Relaxed point defects in InGa2O3N (C2/m)

Each is one defect in a periodic cell, named by the atoms that it adds and removes. Nearby atoms may have rearranged, and its site needn't be the most stable one. Unless it was free, the lattice is the bulk crystal's, which may come from another functional.

O in place of one In atom (Ga24In11N12O37, charge +1), loosely relaxed in r2SCAN:
84
Lattice="0 -9.8278 0 8.7871 -4.9139 0.0479 -1.2098 0 11.2525" pbc="T T T"
O 5.489 -8.167 0.546
O 5.491 -11.45 0.562
O 5.501 -4.926 0.59
Ga 7.495 -11.455 0.821
Ga 7.485 -8.179 0.816
Ga 7.525 -4.931 0.83
N 0.793 -9.854 1.127
N 0.8 -6.548 1.129
N 0.793 -3.292 1.108
In 4.362 -9.8 1.402
In 4.307 -6.524 1.457
In 4.402 -3.279 1.464
O 7.37 -13.103 1.816
O 7.335 -9.818 1.825
O 7.41 -6.561 1.851
Ga 1.215 -8.203 1.979
Ga 1.215 -4.914 2.012
Ga 1.238 -1.665 1.994
O 3.135 -11.458 2.191
O 3.094 -8.206 2.181
O 3.092 -4.848 2.238
O 5.032 -6.66 3.388
O 5.032 -9.783 3.459
O 5.143 -3.119 3.466
Ga 6.991 -13.141 3.689
Ga 6.904 -9.828 3.668
Ga 6.819 -6.532 3.672
O 0.793 -8.209 3.842
O 0.715 -4.919 3.851
O 1.007 -1.75 3.925
In 3.872 -11.397 4.204
In 3.78 -8.089 4.241
O 3.595 -4.594 4.318
N 7.44 -4.957 4.549
N 7.378 -11.46 4.567
N 7.273 -8.176 4.56
O 2.877 -3.695 4.838
Ga 0.381 -3.303 4.787
Ga 0.691 -9.863 4.859
Ga 0.683 -6.574 4.86
O 2.697 -9.827 5.095
O 2.568 -6.592 5.178
O 4.852 -11.469 6.137
O 4.848 -8.18 6.191
O 4.983 -4.925 6.294
Ga 6.925 -11.459 6.469
Ga 6.814 -8.191 6.459
Ga 6.937 -4.934 6.458
N 0.224 -3.296 6.693
N 0.195 -9.836 6.758
N 0.16 -6.558 6.769
In 3.731 -9.818 7.036
In 3.74 -6.498 6.981
In 4.002 -3.298 7.145
O 6.7 -9.827 7.447
O 6.688 -13.078 7.46
O 6.802 -6.587 7.474
Ga 0.656 -8.202 7.627
Ga 0.684 -4.904 7.594
Ga 0.663 -1.664 7.595
O 2.58 -11.537 7.775
O 2.534 -8.17 7.834
O 2.575 -4.849 7.809
O 4.426 -9.844 9.091
O 4.438 -6.535 9.08
O 4.495 -3.266 9.198
Ga 6.319 -9.825 9.322
Ga 6.324 -6.556 9.315
Ga 6.411 -13.098 9.361
O 0.265 -4.908 9.447
O 0.203 -8.191 9.474
O 0.304 -1.661 9.465
In 3.183 -11.474 9.893
In 3.233 -8.17 9.882
In 3.223 -4.909 9.905
N 6.816 -11.439 10.196
N 6.792 -8.189 10.182
N 6.817 -4.933 10.188
Ga 0.085 -9.85 10.479
Ga 0.075 -6.535 10.48
Ga 0.078 -3.288 10.472
O 2.085 -9.81 10.725
O 2.082 -6.541 10.749
O 2.102 -3.287 10.772

O in place of one In atom (Ga24In11N12O37, charge -1), loosely relaxed in r2SCAN:
84
Lattice="0 -9.8278 0 8.7871 -4.9139 0.0479 -1.2098 0 11.2525" pbc="T T T"
O 5.493 -11.503 0.53
O 5.495 -8.158 0.532
O 5.556 -4.918 0.552
Ga 7.514 -11.477 0.821
Ga 7.515 -8.179 0.821
Ga 7.538 -4.913 0.84
N 0.786 -9.831 1.147
N 0.761 -6.564 1.116
N 0.761 -3.271 1.116
In 4.441 -9.829 1.402
In 4.349 -6.524 1.446
In 4.35 -3.308 1.446
O 7.245 -9.828 1.787
O 7.378 -13.105 1.857
O 7.382 -6.548 1.857
Ga 1.288 -4.916 1.943
O 3.104 -4.915 1.883
Ga 1.241 -8.183 1.992
Ga 1.24 -1.65 1.992
O 3.131 -11.435 2.161
O 3.131 -8.223 2.163
O 5.031 -6.682 3.425
O 5.029 -3.148 3.428
O 5.04 -9.829 3.48
Ga 6.835 -13.121 3.697
Ga 6.941 -9.827 3.665
Ga 6.837 -6.535 3.697
O 0.646 -4.917 3.743
O 1.028 -8.131 3.929
O 1.033 -1.701 3.93
In 3.803 -11.501 4.217
In 3.803 -8.153 4.218
O 3.167 -4.916 4.528
N 7.441 -4.913 4.541
N 7.36 -11.482 4.557
N 7.362 -8.172 4.556
Ga 0.541 -6.503 4.812
Ga 0.544 -3.328 4.812
Ga 0.68 -9.829 4.859
O 2.728 -9.826 5.11
O 2.638 -6.113 5.178
O 2.631 -3.719 5.176
O 4.856 -11.505 6.149
O 4.858 -8.155 6.149
Ga 6.92 -11.458 6.452
Ga 6.921 -8.197 6.452
O 5.074 -4.915 6.496
Ga 6.96 -4.913 6.486
N 0.206 -6.525 6.728
N 0.206 -3.308 6.73
N 0.213 -9.831 6.756
In 3.781 -9.829 7.025
In 3.859 -6.499 7.05
In 3.856 -3.332 7.048
O 6.652 -9.827 7.424
O 6.852 -13.047 7.492
O 6.854 -6.606 7.493
Ga 0.635 -8.17 7.605
Ga 0.712 -4.917 7.611
Ga 0.633 -1.662 7.607
O 2.551 -11.509 7.772
O 2.553 -8.147 7.774
O 2.578 -4.915 7.881
O 4.424 -9.829 9.088
O 4.473 -6.569 9.124
O 4.472 -3.263 9.124
Ga 6.358 -13.099 9.327
Ga 6.332 -9.827 9.316
Ga 6.359 -6.556 9.327
O 0.219 -4.917 9.449
O 0.276 -8.193 9.476
O 0.277 -1.64 9.478
In 3.189 -11.477 9.871
In 3.19 -8.18 9.873
In 3.251 -4.914 9.929
N 6.801 -11.458 10.174
N 6.801 -8.195 10.173
N 6.826 -4.912 10.179
Ga 0.074 -9.829 10.49
Ga 0.068 -6.548 10.476
Ga 0.068 -3.285 10.477
O 2.093 -9.827 10.737
O 2.085 -6.555 10.703
O 2.084 -3.273 10.703

O in place of one In atom (Ga24In11N12O37, charge -3), loosely relaxed in r2SCAN:
84
Lattice="0 -9.8278 0 8.7871 -4.9139 0.0479 -1.2098 0 11.2525" pbc="T T T"
O 5.497 -11.49 0.524
O 5.502 -8.176 0.53
O 5.549 -4.917 0.535
Ga 7.528 -11.478 0.815
Ga 7.533 -8.183 0.816
Ga 7.548 -4.92 0.792
N 0.799 -9.831 1.068
N 0.786 -6.548 1.114
N 0.786 -3.28 1.122
In 4.431 -9.824 1.402
In 4.363 -6.525 1.465
In 4.354 -3.305 1.46
O 7.396 -13.119 1.805
O 7.285 -9.831 1.785
O 7.358 -6.542 1.792
Ga 1.241 -8.2 1.958
Ga 1.326 -4.918 1.991
O 3.144 -4.917 2.001
Ga 1.262 -1.625 1.962
O 3.139 -11.405 2.148
O 3.126 -8.226 2.165
O 5.11 -6.703 3.395
O 5.143 -3.087 3.366
O 5.101 -9.797 3.464
Ga 6.945 -13.106 3.693
Ga 7.025 -9.845 3.677
Ga 6.921 -6.519 3.678
O 0.642 -1.562 3.736
O 0.755 -8.218 3.781
O 0.686 -4.951 3.78
In 3.952 -11.459 4.215
In 3.853 -8.14 4.237
N 7.42 -11.474 4.577
N 7.365 -8.18 4.551
N 7.362 -4.9 4.596
O 2.388 -2.955 4.685
Ga 0.66 -9.822 4.818
Ga 0.535 -3.272 4.76
Ga 0.717 -6.572 4.854
O 2.707 -9.86 5.053
O 2.558 -6.854 5.215
O 2.993 -4.121 5.333
O 4.903 -11.493 6.193
O 4.918 -8.211 6.223
Ga 6.961 -11.461 6.454
Ga 6.919 -8.231 6.45
Ga 6.95 -4.941 6.501
N 0.223 -9.842 6.735
O 5.102 -5.026 6.711
N 0.218 -3.339 6.697
N 0.196 -6.543 6.764
In 3.693 -6.529 6.936
In 3.719 -9.848 7.001
In 3.871 -3.36 7.051
O 6.869 -13.06 7.492
O 6.73 -9.847 7.463
O 6.991 -6.648 7.523
Ga 0.628 -8.19 7.602
Ga 0.693 -4.924 7.602
Ga 0.599 -1.693 7.576
O 2.54 -11.528 7.781
O 2.525 -8.226 7.841
O 2.539 -4.963 7.941
O 4.433 -9.862 9.079
O 4.446 -6.614 9.089
O 4.468 -3.263 9.134
Ga 6.355 -13.107 9.31
Ga 6.328 -9.841 9.314
Ga 6.309 -6.578 9.284
O 0.255 -8.198 9.479
O 0.211 -4.92 9.467
O 0.323 -1.662 9.48
In 3.171 -11.489 9.869
In 3.214 -8.197 9.877
In 3.267 -4.945 9.924
N 6.806 -4.94 10.131
N 6.802 -11.472 10.176
N 6.796 -8.198 10.172
Ga 0.072 -9.845 10.449
Ga 0.075 -6.551 10.483
Ga 0.071 -3.295 10.485
O 2.101 -9.829 10.726
O 2.089 -6.571 10.73
O 2.094 -3.3 10.728

O in place of one In atom (Ga24In11N12O37, charge -5), loosely relaxed in r2SCAN:
84
Lattice="0 -9.8278 0 8.7871 -4.9139 0.0479 -1.2098 0 11.2525" pbc="T T T"
O 5.443 -11.478 0.509
O 5.445 -8.18 0.507
O 5.544 -4.918 0.496
Ga 7.47 -11.485 0.743
Ga 7.471 -8.166 0.743
Ga 7.55 -4.913 0.823
N 0.795 -9.831 1.137
N 0.747 -6.544 1.08
N 0.746 -3.29 1.08
In 4.423 -9.828 1.434
In 4.324 -6.522 1.401
In 4.327 -3.308 1.404
O 7.24 -9.825 1.74
O 7.379 -13.096 1.789
O 7.384 -6.554 1.793
Ga 1.302 -4.915 1.947
Ga 1.213 -8.182 1.962
O 3.129 -4.914 2.009
Ga 1.213 -1.651 1.963
O 3.098 -11.448 2.144
O 3.097 -8.21 2.144
O 5.117 -12.872 3.309
O 5.118 -6.794 3.301
O 5.044 -9.831 3.484
Ga 6.965 -9.824 3.641
Ga 6.897 -13.102 3.674
Ga 6.893 -6.549 3.676
O 0.787 -8.199 3.794
O 0.78 -4.915 3.771
O 0.792 -1.638 3.796
In 3.792 -11.54 4.229
In 3.794 -8.122 4.227
N 7.429 -11.452 4.514
N 7.428 -8.197 4.517
N 7.383 -4.911 4.523
Ga 0.607 -9.831 4.817
Ga 0.73 -6.544 4.826
Ga 0.733 -3.287 4.83
O 2.674 -9.829 5.032
O 2.586 -6.723 5.175
O 2.589 -3.106 5.189
O 4.865 -4.937 5.774
O 4.907 -11.471 6.176
O 4.904 -8.203 6.173
Ga 6.948 -11.402 6.395
Ga 6.945 -8.254 6.396
Ga 6.676 -4.917 6.479
N 0.144 -9.833 6.702
N 0.197 -6.492 6.711
N 0.193 -3.34 6.713
In 3.83 -6.455 6.897
In 3.847 -3.396 6.9
In 3.689 -9.834 6.984
O 6.96 -12.967 7.405
O 6.679 -9.828 7.44
O 6.945 -6.686 7.404
Ga 0.543 -8.179 7.538
Ga 0.551 -1.654 7.538
Ga 0.686 -4.916 7.592
O 2.469 -11.461 7.743
O 2.466 -8.201 7.741
O 2.555 -4.918 7.824
O 5.416 -4.9 8.13
O 4.351 -9.827 9.072
O 4.319 -6.782 9.123
O 4.317 -3.04 9.136
Ga 6.196 -13.217 9.173
Ga 6.196 -6.431 9.17
Ga 6.248 -9.825 9.293
O 0.166 -4.916 9.425
O 0.339 -8.196 9.471
O 0.341 -1.634 9.472
In 3.007 -11.444 9.837
In 3.014 -8.209 9.834
In 3.357 -4.912 9.811
N 6.755 -11.508 10.101
N 6.755 -8.14 10.099
N 6.853 -4.911 10.232
Ga 0.01 -6.549 10.433
Ga 0.01 -3.281 10.433
Ga 0.018 -9.829 10.482
O 2.046 -6.485 10.703
O 2.043 -3.34 10.706
O 2.032 -9.823 10.801

O in place of one In atom (Ga24In11N12O37, charge -2, atomic moments summing to 0.9 μB), loosely relaxed in r2SCAN:
84
Lattice="0 -9.8278 0 8.7871 -4.9139 0.0479 -1.2098 0 11.2525" pbc="T T T"
O 5.491 -11.484 0.537
O 5.504 -8.166 0.538
O 5.538 -4.932 0.547
Ga 7.524 -11.476 0.819
Ga 7.533 -8.181 0.82
Ga 7.539 -4.927 0.805
N 0.796 -9.839 1.084
N 0.783 -6.555 1.113
N 0.78 -3.281 1.118
In 4.413 -9.82 1.394
In 4.327 -6.527 1.456
In 4.366 -3.309 1.474
O 7.375 -13.119 1.812
O 7.287 -9.831 1.787
O 7.378 -6.546 1.824
Ga 1.231 -8.203 1.96
Ga 1.308 -4.921 1.979
O 3.128 -4.907 2.01
Ga 1.252 -1.634 1.969
O 3.138 -11.419 2.173
O 3.116 -8.23 2.161
O 5.053 -6.67 3.398
O 5.115 -3.12 3.416
O 5.089 -9.771 3.452
Ga 6.93 -13.114 3.695
Ga 6.997 -9.85 3.668
Ga 6.846 -6.514 3.675
O 0.79 -8.221 3.798
O 0.669 -4.946 3.779
O 0.773 -1.615 3.803
In 3.969 -11.415 4.204
In 3.812 -8.124 4.235
N 7.311 -8.173 4.539
N 7.417 -11.477 4.575
N 7.397 -4.92 4.569
O 2.481 -3.173 4.582
Ga 0.446 -3.278 4.722
Ga 0.658 -9.829 4.822
Ga 0.704 -6.578 4.854
O 2.712 -9.876 5.07
O 2.565 -6.781 5.211
O 2.798 -4.11 5.489
O 4.902 -11.486 6.168
O 4.898 -8.214 6.212
Ga 6.893 -8.219 6.447
Ga 6.982 -11.455 6.457
O 5.084 -5.026 6.507
Ga 6.966 -4.948 6.482
N 0.228 -9.832 6.744
N 0.231 -3.319 6.658
N 0.199 -6.547 6.778
In 3.714 -6.53 6.948
In 3.728 -9.849 7.011
In 4.06 -3.339 7.137
O 6.756 -13.065 7.47
O 6.728 -9.838 7.453
O 6.951 -6.633 7.507
Ga 0.668 -8.188 7.609
Ga 0.72 -4.907 7.59
Ga 0.643 -1.687 7.569
O 2.582 -11.559 7.77
O 2.543 -8.218 7.849
O 2.585 -4.903 7.9
O 4.44 -9.866 9.08
O 4.454 -6.585 9.069
O 4.505 -3.271 9.199
Ga 6.418 -13.107 9.342
Ga 6.334 -9.834 9.312
Ga 6.321 -6.577 9.291
O 0.203 -8.2 9.463
O 0.243 -4.909 9.45
O 0.336 -1.667 9.463
In 3.171 -11.486 9.879
In 3.252 -8.192 9.882
In 3.248 -4.94 9.928
N 6.821 -4.951 10.15
N 6.815 -11.453 10.18
N 6.798 -8.197 10.171
Ga 0.079 -9.854 10.456
Ga 0.076 -6.542 10.476
Ga 0.077 -3.293 10.481
O 2.097 -9.816 10.717
O 2.083 -6.58 10.709
O 2.099 -3.294 10.738

O in place of one In atom (Ga24In11N12O37, charge -4, atomic moments summing to 0.9 μB), loosely relaxed in r2SCAN:
84
Lattice="0 -9.8278 0 8.7871 -4.9139 0.0479 -1.2098 0 11.2525" pbc="T T T"
O 5.444 -11.484 0.516
O 5.446 -8.176 0.516
O 5.525 -4.918 0.5
Ga 7.47 -11.484 0.751
Ga 7.471 -8.169 0.751
Ga 7.514 -4.913 0.793
N 0.765 -9.832 1.081
N 0.739 -6.545 1.076
N 0.738 -3.289 1.076
In 4.42 -9.828 1.433
In 4.32 -6.526 1.422
In 4.322 -3.305 1.422
O 7.238 -9.826 1.74
O 7.369 -13.105 1.782
O 7.371 -6.547 1.784
Ga 1.207 -8.19 1.939
Ga 1.295 -4.916 1.942
Ga 1.208 -1.644 1.939
O 3.12 -4.914 1.998
O 3.093 -11.438 2.145
O 3.091 -8.218 2.146
O 5.106 -6.753 3.337
O 5.106 -3.079 3.339
O 5.047 -9.83 3.485
Ga 6.971 -9.826 3.638
Ga 6.901 -13.101 3.666
Ga 6.9 -6.552 3.666
O 0.794 -8.206 3.779
O 0.781 -4.916 3.767
O 0.797 -1.631 3.78
In 3.799 -11.533 4.227
In 3.799 -8.127 4.226
N 7.432 -11.456 4.509
N 7.43 -8.195 4.51
N 7.382 -4.911 4.527
Ga 0.631 -9.831 4.803
Ga 0.733 -6.545 4.813
Ga 0.734 -3.287 4.815
O 2.68 -9.828 5.049
O 2.596 -6.714 5.171
O 2.598 -3.116 5.178
O 4.899 -4.926 5.963
O 4.907 -11.48 6.189
O 4.904 -8.187 6.188
Ga 6.953 -11.4 6.385
Ga 6.951 -8.255 6.386
Ga 6.842 -4.915 6.48
N 0.158 -9.833 6.699
N 0.211 -6.493 6.701
N 0.207 -3.341 6.702
In 3.75 -6.511 6.936
In 3.758 -3.329 6.938
In 3.709 -9.832 6.989
O 6.984 -12.96 7.41
O 6.69 -9.827 7.433
O 6.973 -6.693 7.409
Ga 0.546 -8.17 7.544
Ga 0.551 -1.664 7.543
Ga 0.677 -4.917 7.589
O 2.468 -11.453 7.763
O 2.467 -8.21 7.763
O 2.556 -4.916 7.829
O 5.438 -4.906 8.018
O 4.361 -9.828 9.074
O 4.322 -6.743 9.125
O 4.322 -3.084 9.132
Ga 6.21 -13.159 9.163
Ga 6.209 -6.491 9.162
Ga 6.256 -9.826 9.287
O 0.178 -4.916 9.426
O 0.311 -8.196 9.465
O 0.312 -1.635 9.464
In 3.293 -4.914 9.847
In 3.037 -11.445 9.856
In 3.041 -8.21 9.855
N 6.753 -11.497 10.104
N 6.753 -8.152 10.103
N 6.79 -4.911 10.164
Ga 0.007 -9.829 10.443
Ga 0.01 -6.548 10.436
Ga 0.01 -3.282 10.436
O 2.038 -6.503 10.709
O 2.037 -3.323 10.71
O 2.031 -9.826 10.787

O in place of one In atom (Ga24In11N12O37, charge +2, atomic moments summing to 2.3 μB), loosely relaxed in r2SCAN:
84
Lattice="0 -9.8278 0 8.7871 -4.9139 0.0479 -1.2098 0 11.2525" pbc="T T T"
O 5.369 -11.461 0.576
O 5.366 -8.221 0.576
O 5.547 -4.925 0.656
Ga 7.226 -11.473 0.78
Ga 7.223 -8.204 0.781
Ga 7.531 -4.923 0.844
N 0.757 -9.842 1.148
N 1.014 -6.589 1.081
N 1.014 -3.265 1.083
In 4.168 -9.84 1.403
In 4.238 -6.518 1.467
In 4.237 -3.329 1.466
O 7.489 -9.838 1.792
O 7.503 -6.658 1.849
O 7.512 -13.016 1.85
Ga 1.134 -4.927 2.003
O 2.987 -4.923 1.986
Ga 1.14 -8.237 2.053
Ga 1.142 -1.616 2.053
O 3.04 -11.478 2.2
O 3.04 -8.198 2.197
O 5.011 -9.84 3.389
O 5.035 -6.689 3.381
O 5.039 -3.161 3.377
Ga 6.83 -13.13 3.693
Ga 6.864 -9.836 3.661
Ga 6.829 -6.543 3.694
O 0.691 -4.928 3.813
O 1.008 -8.111 3.958
O 0.996 -1.739 3.956
In 3.836 -11.512 4.215
In 3.833 -8.174 4.211
N 7.462 -4.922 4.511
N 7.299 -11.473 4.558
N 7.302 -8.198 4.56
O 3.32 -4.912 4.588
Ga 0.439 -6.527 4.808
Ga 0.445 -3.325 4.811
Ga 0.7 -9.843 4.872
O 2.731 -9.842 5.087
O 2.758 -6.042 5.135
O 2.749 -3.749 5.124
O 4.848 -11.498 6.145
O 4.843 -8.176 6.139
O 5.079 -4.918 6.389
Ga 6.905 -11.453 6.472
Ga 6.907 -8.218 6.474
Ga 6.976 -4.922 6.48
N 0.221 -6.535 6.711
N 0.22 -3.317 6.715
N 0.211 -9.842 6.756
In 3.782 -9.836 7.037
In 3.97 -6.514 7.124
In 3.953 -3.329 7.116
O 6.798 -13.043 7.493
O 6.649 -9.835 7.466
O 6.782 -6.627 7.491
Ga 0.672 -8.178 7.58
Ga 0.776 -4.927 7.568
Ga 0.672 -1.674 7.583
O 2.574 -11.527 7.775
O 2.577 -8.142 7.773
O 2.641 -4.925 7.879
O 4.457 -9.836 9.126
O 4.529 -6.599 9.191
O 4.524 -3.248 9.184
Ga 6.436 -13.096 9.351
Ga 6.389 -9.835 9.356
O 0.214 -8.184 9.433
Ga 6.445 -6.574 9.356
O 0.176 -4.927 9.389
O 0.204 -1.667 9.434
In 3.198 -11.478 9.853
In 3.194 -8.196 9.852
In 3.344 -4.922 9.939
N 6.827 -4.918 10.203
N 6.824 -11.458 10.298
N 6.826 -8.213 10.3
Ga 0.135 -6.549 10.411
Ga 0.133 -3.302 10.413
Ga 0.051 -9.836 10.471
O 2.032 -9.837 10.684
O 2.106 -6.54 10.685
O 2.104 -3.303 10.683

N in place of one O atom (Ga24In12N13O35, charge -1), loosely relaxed in r2SCAN:
84
Lattice="0 -9.8278 0 8.7871 -4.9139 0.0479 -1.2098 0 11.2525" pbc="T T T"
O 5.465 -11.551 0.496
O 5.464 -8.112 0.496
O 5.473 -4.916 0.56
Ga 7.526 -11.447 0.843
Ga 7.525 -8.211 0.844
Ga 7.519 -4.916 0.84
N 0.783 -9.833 1.123
N 0.827 -6.587 1.112
N 0.827 -3.248 1.113
In 4.588 -9.83 1.44
In 4.326 -6.547 1.409
In 4.324 -3.285 1.407
O 7.334 -13.11 1.83
N 7.29 -9.828 1.798
O 7.327 -6.547 1.83
Ga 1.286 -8.209 1.975
Ga 1.144 -4.917 1.981
Ga 1.288 -1.626 1.977
O 3.18 -11.426 2.193
O 3.179 -8.233 2.193
O 3.099 -4.915 2.192
O 5.024 -6.545 3.478
O 5.024 -3.286 3.476
O 5.039 -9.829 3.565
Ga 6.968 -9.826 3.645
Ga 6.921 -13.1 3.68
Ga 6.922 -6.554 3.682
O 0.889 -8.193 3.847
O 0.886 -1.635 3.847
O 0.896 -4.914 3.882
In 3.761 -4.915 4.244
In 3.8 -11.459 4.26
In 3.796 -8.198 4.26
N 7.398 -4.912 4.546
N 7.402 -11.473 4.565
N 7.402 -8.179 4.566
Ga 0.657 -9.827 4.843
Ga 0.647 -6.561 4.853
Ga 0.647 -3.266 4.853
O 2.682 -9.829 5.15
O 2.687 -6.561 5.137
O 2.687 -3.265 5.136
O 4.892 -11.477 6.186
O 4.891 -8.187 6.185
O 4.885 -4.916 6.163
Ga 6.918 -4.918 6.444
Ga 6.921 -11.471 6.453
Ga 6.921 -8.19 6.453
N 0.179 -9.833 6.746
N 0.184 -6.558 6.76
N 0.185 -3.28 6.761
In 3.793 -9.831 7.046
In 3.782 -6.553 7.04
In 3.779 -3.279 7.04
O 6.713 -9.83 7.449
O 6.724 -13.113 7.454
O 6.719 -6.548 7.454
Ga 0.647 -8.199 7.61
Ga 0.649 -4.919 7.615
Ga 0.647 -1.637 7.611
O 2.54 -11.463 7.818
O 2.541 -8.195 7.817
O 2.542 -4.916 7.819
O 4.435 -9.83 9.108
O 4.433 -6.553 9.093
O 4.434 -3.279 9.091
Ga 6.324 -13.103 9.323
Ga 6.334 -9.827 9.326
Ga 6.325 -6.551 9.324
O 0.269 -8.204 9.475
O 0.223 -4.916 9.462
O 0.264 -1.627 9.474
In 3.173 -11.467 9.885
In 3.171 -8.191 9.885
In 3.218 -4.914 9.885
N 6.798 -11.472 10.174
N 6.797 -8.182 10.175
N 6.784 -4.912 10.185
Ga 0.066 -9.829 10.491
Ga 0.047 -6.554 10.47
Ga 0.045 -3.276 10.469
O 2.066 -6.531 10.716
O 2.064 -3.295 10.715
O 2.1 -9.829 10.781

N in place of one Ga atom (Ga23In12N13O36, charge +2), loosely relaxed in r2SCAN:
84
Lattice="0 -9.8278 0 8.7871 -4.9139 0.0479 -1.2098 0 11.2525" pbc="T T T"
O 5.454 -11.483 0.52
O 5.457 -8.178 0.521
O 5.492 -4.915 0.543
Ga 7.511 -11.393 0.805
Ga 7.511 -8.261 0.805
Ga 7.514 -4.909 0.773
N 0.806 -6.552 1.102
N 0.804 -3.287 1.102
N 0.773 -9.831 1.154
In 4.4 -9.83 1.421
In 4.365 -6.55 1.399
In 4.359 -3.281 1.398
O 7.353 -13.08 1.743
O 7.393 -9.828 1.737
O 7.355 -6.568 1.739
Ga 1.245 -1.669 1.948
Ga 1.248 -8.166 1.952
Ga 1.187 -4.918 1.989
O 3.104 -11.527 2.24
O 3.109 -8.129 2.242
O 3.168 -4.918 2.261
O 4.93 -9.833 3.427
O 5.213 -6.597 3.491
Ga 7.102 -6.467 3.546
O 5.197 -3.236 3.487
Ga 7.089 -13.16 3.55
O 0.525 -8.048 3.841
O 0.507 -1.79 3.84
O 0.924 -4.92 3.92
In 3.938 -11.433 4.23
In 3.945 -8.227 4.23
In 4.007 -4.916 4.227
N 7.104 -9.849 4.336
N 7.171 -11.026 4.46
N 7.167 -8.675 4.459
N 7.421 -4.9 4.568
Ga 0.64 -9.827 4.879
Ga 0.968 -6.528 4.897
Ga 0.963 -3.311 4.894
O 2.588 -9.826 5.061
O 2.833 -6.589 5.094
O 2.828 -3.239 5.093
O 4.956 -11.428 6.219
O 4.958 -8.228 6.22
O 4.928 -4.916 6.19
Ga 6.922 -4.912 6.476
Ga 6.866 -11.459 6.645
Ga 6.864 -8.201 6.646
N 0.106 -6.571 6.62
N 0.102 -3.268 6.618
N 0.154 -9.832 6.76
In 3.652 -9.83 7.01
In 3.806 -6.552 7.059
In 3.807 -3.278 7.057
O 6.726 -13.117 7.492
O 6.73 -6.536 7.49
O 6.835 -9.829 7.571
Ga 0.598 -8.193 7.612
Ga 0.564 -4.918 7.583
Ga 0.598 -1.644 7.609
O 2.481 -4.914 7.726
O 2.5 -11.505 7.772
O 2.501 -8.154 7.773
O 4.377 -9.829 9.05
O 4.407 -6.536 9.098
O 4.406 -3.294 9.097
Ga 6.291 -13.107 9.363
Ga 6.242 -9.826 9.396
Ga 6.293 -6.543 9.362
O 0.279 -4.919 9.437
O 0.245 -8.181 9.459
O 0.245 -1.657 9.457
In 3.154 -11.467 9.884
In 3.156 -8.19 9.884
In 3.128 -4.915 9.863
N 6.777 -11.466 10.16
N 6.777 -8.184 10.159
N 6.809 -4.91 10.166
Ga 0.056 -9.833 10.479
Ga 0.043 -6.544 10.47
Ga 0.043 -3.291 10.469
O 2.064 -6.546 10.732
O 2.062 -3.282 10.73
O 2.05 -9.826 10.753

N in place of one Ga atom (Ga23In12N13O36, charge +4, atomic moments summing to 1.4 μB), loosely relaxed in r2SCAN:
84
Lattice="0 -9.8278 0 8.7871 -4.9139 0.0479 -1.2098 0 11.2525" pbc="T T T"
O 5.355 -11.434 0.579
O 5.356 -8.231 0.577
O 5.527 -4.918 0.634
Ga 7.222 -11.387 0.752
Ga 7.222 -8.27 0.752
Ga 7.51 -4.914 0.776
N 0.752 -9.832 1.145
N 1.094 -6.553 1.079
N 1.096 -3.284 1.079
In 4.098 -9.83 1.421
In 4.26 -6.537 1.414
In 4.259 -3.297 1.413
O 7.757 -9.829 1.629
O 7.522 -6.674 1.748
O 7.524 -12.981 1.75
Ga 1.13 -8.208 2.017
Ga 1.133 -1.627 2.015
Ga 1.095 -4.918 2.055
O 3.012 -11.553 2.268
O 3.011 -8.105 2.27
O 3.117 -4.916 2.288
O 4.909 -9.83 3.329
O 5.207 -6.604 3.431
O 5.202 -3.229 3.431
Ga 7.083 -13.148 3.555
Ga 7.088 -6.504 3.554
O 0.498 -8.032 3.866
O 0.89 -4.918 3.942
O 0.492 -1.806 3.862
In 3.958 -11.425 4.233
In 3.959 -8.233 4.233
In 4.04 -4.915 4.237
N 7.09 -9.833 4.331
N 7.137 -11.01 4.434
N 7.138 -8.657 4.434
N 7.413 -4.911 4.544
Ga 0.639 -9.831 4.889
Ga 1.001 -6.525 4.922
Ga 0.999 -3.309 4.92
O 2.595 -9.827 5.05
O 2.86 -6.581 5.094
O 2.858 -3.245 5.093
O 4.969 -11.424 6.208
O 4.969 -8.232 6.208
O 4.952 -4.916 6.197
Ga 6.926 -4.912 6.477
Ga 6.879 -11.449 6.642
Ga 6.878 -8.207 6.642
N 0.117 -6.562 6.622
N 0.115 -3.276 6.621
N 0.148 -9.833 6.755
In 3.678 -9.829 7.011
In 3.834 -6.557 7.063
In 3.834 -3.273 7.061
O 6.736 -13.102 7.5
O 6.739 -6.55 7.499
O 6.819 -9.827 7.587
Ga 0.609 -8.192 7.591
Ga 0.621 -4.918 7.562
Ga 0.609 -1.645 7.59
O 2.51 -11.499 7.77
O 2.51 -8.159 7.771
O 2.524 -4.915 7.759
O 4.407 -9.83 9.088
O 4.445 -6.568 9.123
O 4.443 -3.264 9.122
Ga 6.339 -13.103 9.362
Ga 6.291 -9.826 9.404
O 0.206 -8.169 9.435
Ga 6.341 -6.549 9.362
O 0.218 -4.918 9.398
O 0.205 -1.665 9.435
In 3.15 -11.465 9.855
In 3.149 -8.194 9.855
In 3.232 -4.916 9.873
N 6.802 -4.911 10.176
N 6.788 -11.467 10.252
N 6.789 -8.185 10.253
Ga 0.069 -6.535 10.402
Ga 0.07 -3.299 10.402
Ga 0.03 -9.83 10.457
O 2.004 -9.829 10.704
O 2.083 -6.53 10.705
O 2.083 -3.301 10.703
